Relaxed surfaces of SiC2N4 (Pn-3m)

Miller indices refer to the conventional cell with roughly a = 6.7 Å. A slab's termination, or an adsorbate's site, needn't be the most stable one. Unless it was free, the lattice is the bulk crystal's, which may come from another functional.

A (211) slab (32 C, 64 N and 16 Si atoms), relaxed in r2SCAN with the first 40 atoms held:
112
Lattice="9.3922 0 0 0 23.0061 0 0 0 24.5652" pbc="T T F"
C 0 0 10.927
C 4.696 0 10.927
N 0 1.2 10.927
Si 0 2.876 10.927
Si 0 8.627 10.927
N 0 10.303 10.927
C 0 11.503 10.927
C 4.696 11.503 10.927
N 0 12.703 10.927
Si 0 14.379 10.927
Si 0 20.13 10.927
N 0 21.806 10.927
N 1.368 3.434 11.717
N 8.024 3.434 11.717
N 1.368 14.937 11.717
N 8.024 14.937 11.717
N 4.696 11.103 12.058
N 4.696 22.606 12.058
C 2.348 3.834 12.283
C 7.044 3.834 12.283
C 2.348 15.337 12.283
C 7.044 15.337 12.283
N 0 8.069 12.507
N 0 19.572 12.507
N 3.328 4.234 12.848
N 6.064 4.234 12.848
N 3.328 15.737 12.848
N 6.064 15.737 12.848
Si 4.696 4.793 13.638
N 4.696 6.469 13.638
C 0 7.669 13.638
C 4.696 7.669 13.638
N 4.696 8.869 13.638
Si 4.696 10.544 13.638
Si 4.696 16.296 13.638
N 4.696 17.972 13.638
C 0 19.172 13.638
C 4.696 19.172 13.638
N 4.696 20.372 13.638
Si 4.696 22.048 13.638
N 4.061 11.063 7.017
N 5.332 11.063 7.017
C 2.395 22.338 7.037
C 6.997 22.338 7.037
N 3.325 22.927 7.452
N 6.067 22.927 7.452
N 4.696 2.299 7.804
N 4.696 13.838 7.801
C 4.696 3.447 8.124
C 4.696 14.996 8.079
Si 4.696 0.65 8.159
Si 4.696 12.202 8.169
N 4.696 16.189 8.298
N 4.696 4.627 8.392
N 0 5.786 8.805
N 0 17.285 8.811
Si 4.696 17.641 9.011
C 0 4.632 9.076
Si 4.696 6.091 9.084
C 0 16.13 9.077
N 0 3.376 9.339
N 0 14.873 9.337
N 3.288 18.367 9.296
N 6.104 18.367 9.296
N 3.284 6.81 9.36
N 6.108 6.81 9.36
C 2.307 18.948 9.733
C 7.085 18.948 9.733
N 4.696 0.419 9.798
C 2.305 7.419 9.764
C 7.087 7.419 9.764
N 4.696 11.903 9.792
N 1.423 8.092 10.175
N 7.97 8.092 10.175
N 1.423 19.594 10.181
N 7.969 19.594 10.181
N 3.273 11.079 14.39
N 6.119 11.079 14.39
N 3.273 22.584 14.384
N 6.119 22.584 14.384
C 2.389 0.224 14.832
C 7.003 0.224 14.832
N 0 7.269 14.773
C 2.391 11.753 14.801
C 7.001 11.753 14.801
N 0 18.752 14.767
N 4.696 4.299 15.228
N 1.412 12.362 15.205
N 7.98 12.362 15.205
N 4.696 15.795 15.226
N 1.408 0.805 15.269
N 7.985 0.805 15.269
C 4.696 3.041 15.488
Si 0 13.081 15.481
C 4.696 14.539 15.49
Si 0 1.531 15.554
N 4.696 1.887 15.754
N 4.696 13.386 15.76
N 0 14.545 16.173
N 0 2.983 16.268
Si 0 6.97 16.396
C 0 15.725 16.441
Si 0 18.521 16.407
C 0 4.176 16.486
N 0 5.334 16.764
N 0 16.873 16.762
N 1.371 19.251 17.113
N 8.021 19.251 17.113
N 0.636 8.108 17.548
N 8.757 8.108 17.548
C 2.301 19.84 17.529
C 7.091 19.84 17.529

A (211) slab (48 C, 96 N and 24 Si atoms), relaxed in r2SCAN with the first 64 atoms held:
168
Lattice="9.3922 0 0 0 23.0061 0 0 0 29.9878" pbc="T T F"
N 4.696 11.103 12.058
N 4.696 22.606 12.058
C 2.348 3.834 12.283
C 7.044 3.834 12.283
C 2.348 15.337 12.283
C 7.044 15.337 12.283
N 0 8.069 12.507
N 0 19.572 12.507
N 3.328 4.234 12.848
N 6.064 4.234 12.848
N 3.328 15.737 12.848
N 6.064 15.737 12.848
Si 4.696 4.793 13.638
N 4.696 6.469 13.638
C 0 7.669 13.638
C 4.696 7.669 13.638
N 4.696 8.869 13.638
Si 4.696 10.544 13.638
Si 4.696 16.296 13.638
N 4.696 17.972 13.638
C 0 19.172 13.638
C 4.696 19.172 13.638
N 4.696 20.372 13.638
Si 4.696 22.048 13.638
N 3.328 11.103 14.428
N 6.064 11.103 14.428
N 3.328 22.606 14.428
N 6.064 22.606 14.428
N 0 7.269 14.77
N 0 18.772 14.77
C 2.348 0 14.994
C 7.044 0 14.994
C 2.348 11.503 14.994
C 7.044 11.503 14.994
N 4.696 4.234 15.218
N 4.696 15.737 15.218
N 1.368 0.4 15.56
N 8.024 0.4 15.56
N 1.368 11.903 15.56
N 8.024 11.903 15.56
Si 0 0.959 16.35
N 0 2.634 16.35
C 0 3.834 16.35
C 4.696 3.834 16.35
N 0 5.034 16.35
Si 0 6.71 16.35
Si 0 12.462 16.35
N 0 14.137 16.35
C 0 15.337 16.35
C 4.696 15.337 16.35
N 0 16.538 16.35
Si 0 18.213 16.35
N 1.368 7.269 17.139
N 8.024 7.269 17.139
N 1.368 18.772 17.139
N 8.024 18.772 17.139
N 4.696 3.434 17.481
N 4.696 14.937 17.481
C 2.348 7.669 17.705
C 7.044 7.669 17.705
C 2.348 19.172 17.705
C 7.044 19.172 17.705
N 0 0.4 17.929
N 0 11.903 17.929
C 2.388 0.217 6.748
C 7.004 0.217 6.748
N 4.061 11.839 6.829
N 5.331 11.839 6.829
N 3.322 0.564 7.374
N 6.07 0.564 7.374
Si 4.696 0.99 8.287
Si 4.696 12.47 8.321
N 4.696 2.663 8.511
N 4.696 14.128 8.567
C 4.696 3.828 8.733
C 4.696 15.292 8.8
N 4.696 5.021 8.951
N 4.696 16.485 9.028
N 0 6.288 9.108
N 0 17.781 9.106
C 0 5.114 9.235
C 0 16.607 9.231
N 0 3.833 9.33
N 0 15.324 9.325
Si 4.696 6.584 9.362
Si 4.696 18.055 9.398
N 3.287 7.345 9.511
N 6.105 7.345 9.511
N 3.29 18.827 9.532
N 6.102 18.827 9.532
N 4.696 0.178 9.728
N 4.696 11.55 9.695
C 2.311 7.981 9.882
C 7.081 7.981 9.882
C 2.313 19.467 9.892
C 7.079 19.467 9.892
N 1.422 8.676 10.243
N 7.97 8.676 10.243
N 1.424 20.167 10.243
N 7.969 20.167 10.243
N 0 1.367 10.573
N 0 12.868 10.578
Si 0 3.069 10.783
Si 0 14.572 10.784
C 4.696 11.35 10.89
C 4.696 22.911 10.905
C 0 0.259 11.016
C 0 11.763 11.029
Si 0 9.012 11.133
Si 0 20.509 11.126
N 0 10.638 11.502
N 0 22.138 11.484
N 1.359 3.393 11.772
N 8.033 3.393 11.772
N 1.359 14.897 11.772
N 8.033 14.897 11.772
N 3.337 8.11 18.216
N 6.055 8.11 18.216
N 3.337 19.612 18.216
N 6.055 19.612 18.216
N 4.696 0.865 18.486
N 4.696 12.371 18.504
Si 4.696 2.491 18.855
Si 4.696 14 18.862
C 4.696 11.244 18.971
C 4.696 22.746 18.959
C 0 0.153 19.098
C 0 11.598 19.082
Si 4.696 8.434 19.205
Si 4.696 19.938 19.204
N 4.696 10.136 19.415
N 4.696 21.642 19.41
N 3.274 2.827 19.745
N 6.118 2.827 19.745
N 3.273 14.342 19.745
N 6.12 14.342 19.745
C 2.385 3.522 20.106
C 7.007 3.522 20.106
C 2.383 15.042 20.096
C 7.009 15.042 20.096
N 0 11.325 20.259
N 0 22.959 20.292
N 1.409 4.158 20.477
N 7.983 4.158 20.477
N 1.406 15.682 20.456
N 7.986 15.682 20.456
Si 0 4.919 20.626
Si 0 16.454 20.59
N 4.696 7.67 20.658
N 4.696 19.185 20.663
C 4.696 6.389 20.753
C 4.696 17.902 20.757
N 4.696 5.215 20.88
N 4.696 16.728 20.881
N 0 6.482 21.037
N 0 18.025 20.96
C 0 19.218 21.188
C 0 7.675 21.254
N 0 20.381 21.421
N 0 8.84 21.477
Si 0 10.513 21.701
Si 0 22.039 21.667
N 1.374 10.939 22.614
N 8.018 10.939 22.614
C 2.308 11.286 23.24
C 7.084 11.286 23.24
N 0.635 22.671 23.159
N 8.757 22.671 23.159

A (100) slab (24 C, 48 N and 12 Si atoms), relaxed in r2SCAN with the first 38 atoms held:
84
Lattice="9.3922 0 0 0 9.3922 0 0 0 33.6439" pbc="T T F"
N 0.98 0 12.534
N 3.716 0 12.534
N 5.676 4.696 12.534
N 8.412 4.696 12.534
Si 2.348 0 13.501
Si 7.044 4.696 13.501
N 2.348 1.368 14.469
N 7.044 3.328 14.469
N 7.044 6.064 14.469
N 2.348 8.024 14.469
C 2.348 2.348 15.162
C 7.044 2.348 15.162
C 2.348 7.044 15.162
C 7.044 7.044 15.162
N 7.044 1.368 15.855
N 2.348 3.328 15.855
N 2.348 6.064 15.855
N 7.044 8.024 15.855
Si 7.044 0 16.822
Si 2.348 4.696 16.822
N 5.676 0 17.789
N 8.412 0 17.789
N 0.98 4.696 17.789
N 3.716 4.696 17.789
C 0 0 18.482
C 4.696 0 18.482
C 0 4.696 18.482
C 4.696 4.696 18.482
N 0.98 0 19.175
N 3.716 0 19.175
N 5.676 4.696 19.175
N 8.412 4.696 19.175
Si 2.348 0 20.143
Si 7.044 4.696 20.143
N 2.348 1.368 21.11
N 7.044 3.328 21.11
N 7.044 6.064 21.11
N 2.348 8.024 21.11
Si 2.348 0 6.842
N 7.044 2.625 7.099
N 7.044 6.767 7.099
N 2.348 1.286 7.952
N 2.348 8.106 7.952
C 7.044 1.963 8.092
C 7.044 7.429 8.092
C 2.348 2.33 8.556
C 2.348 7.062 8.556
N 7.044 1.298 9.143
N 7.044 8.094 9.143
N 2.348 3.339 9.201
N 2.348 6.053 9.201
Si 7.044 0 10.182
Si 2.348 4.696 10.184
N 0.979 4.696 11.147
N 3.717 4.696 11.147
N 5.7 0 11.184
N 8.389 0 11.184
C 4.699 4.696 11.838
C 9.39 4.696 11.838
C 4.706 0 11.856
C 9.382 0 11.856
C 2.348 2.346 21.806
C 7.044 2.338 21.788
C 2.348 7.047 21.806
C 7.044 7.054 21.788
N 7.044 1.344 22.46
N 2.348 3.327 22.497
N 2.348 6.065 22.497
N 7.044 8.048 22.46
Si 7.044 0 23.462
Si 2.348 4.696 23.46
N 0.991 4.696 24.443
N 3.705 4.696 24.443
N 5.746 0 24.501
N 8.342 0 24.501
C 4.714 4.696 25.088
C 9.375 4.696 25.088
C 5.081 0 25.552
C 9.007 0 25.552
N 5.758 4.696 25.691
N 8.331 4.696 25.691
N 0.277 0 26.545
N 4.419 0 26.545
Si 7.044 4.696 26.802
